Relaxed point defects in Co14Al (P42/mnm)

Each is one defect in a periodic cell, named by the atoms that it adds and removes. Nearby atoms may have rearranged, and its site needn't be the most stable one. Unless it was free, the lattice is the bulk crystal's, which may come from another functional.

One interstitial Be atom (Al6BeCo84, net moment 149.7 μB), relaxed in r2SCAN with the lattice free:
91
Lattice="0 0 -13.6989 8.5565 0 13.6989 0 -8.5565 13.6989" pbc="T T T"
Al 0.003 -0.003 -9.191
Co 2.293 -0.565 -9.111
Co 0.59 -2.25 -8.9
Co 3.135 -0.318 -6.85
Co 0.314 -3.142 -6.802
Co 0.84 -0.815 -6.814
Co 0.59 -2.29 -4.572
Co 2.304 -0.586 -4.588
Al 0.003 -0.003 -4.502
Co 2.735 -2.685 -3.443
Co 2.034 -4.868 -2.528
Co 0.304 -3.143 -2.316
Co 4.844 -1.991 -2.317
Co 0.901 -0.915 -2.272
Co 3.127 -0.297 -2.286
Co 2.708 -2.663 -1.146
Co 1.272 -4.621 -0.422
Al 0.003 -0.003 -0.095
Co 5.092 -3.431 0.044
Co 0.539 -2.346 0.049
Co 4.593 -1.146 -0.031
Co 2.293 -0.578 0.045
Co 1.509 -6.91 1.127
Be 0.003 -4.281 1.135
Co 2.632 -2.775 1.144
Co 7.053 -1.652 1.127
Co 1.938 -4.817 2.221
Co 4.856 -1.99 2.225
Co 0.853 -0.814 2.226
Co 3.137 -0.315 2.302
Al 4.281 -4.281 2.366
Co 0.343 -3.011 2.693
Co 1.621 -6.986 3.417
Co 6.942 -1.576 3.417
Co 2.734 -2.673 3.453
Co 3.368 -5.18 4.543
Co 5.194 -3.382 4.543
Co 3.987 -7.405 4.556
Co 1.141 -4.582 4.587
Co 7.422 -3.98 4.587
Co 4.575 -1.157 4.556
Co 1.599 -7.014 5.714
Co 5.806 -5.854 5.712
Co 2.757 -2.708 5.712
Co 6.963 -1.548 5.714
Co 1.994 -4.868 6.842
Al 4.281 -4.281 6.773
Co 6.568 -3.694 6.842
Co 3.698 -6.582 6.858
Co 4.864 -1.98 6.858
Co 1.554 -6.992 7.98
Co 5.849 -5.832 7.99
Co 2.713 -2.73 7.99
Co 7.008 -1.57 7.98
Co 6.258 -7.976 9.111
Co 3.966 -7.413 9.121
Co 7.972 -6.272 9.127
Co 3.469 -5.119 9.084
Co 1.141 -4.593 9.072
Co 7.421 -3.969 9.072
Co 5.093 -3.443 9.084
Co 4.597 -1.149 9.121
Co 1.576 -7.035 10.258
Co 5.827 -5.877 10.256
Co 6.986 -1.527 10.258
Co 6.529 -3.694 11.171
Co 5.435 -8.265 11.413
Co 7.661 -7.647 11.427
Co 3.718 -6.571 11.381
Co 8.258 -5.419 11.383
Al 4.281 -4.281 11.461
Co 1.61 -7.012 12.516
Co 6.952 -1.55 12.516
Co 5.854 -5.899 12.553
Co 7.29 -3.941 13.276
Co 6.269 -7.984 13.744
Co 3.969 -7.416 13.668
Co 8.023 -6.216 13.748
Co 3.47 -5.131 13.743
Co 5.93 -5.787 14.843
Co 7.709 -7.748 15.925
Co 3.706 -6.572 15.924
Co 6.624 -3.745 15.92
Co 5.425 -8.247 16.001
Co 8.22 -5.551 16.392
Co 5.828 -5.889 17.152
Co 6.269 -7.997 18.287
Co 7.972 -6.312 18.498
Co 5.427 -8.244 20.548
Co 7.722 -7.747 20.584
Co 8.248 -5.42 20.596
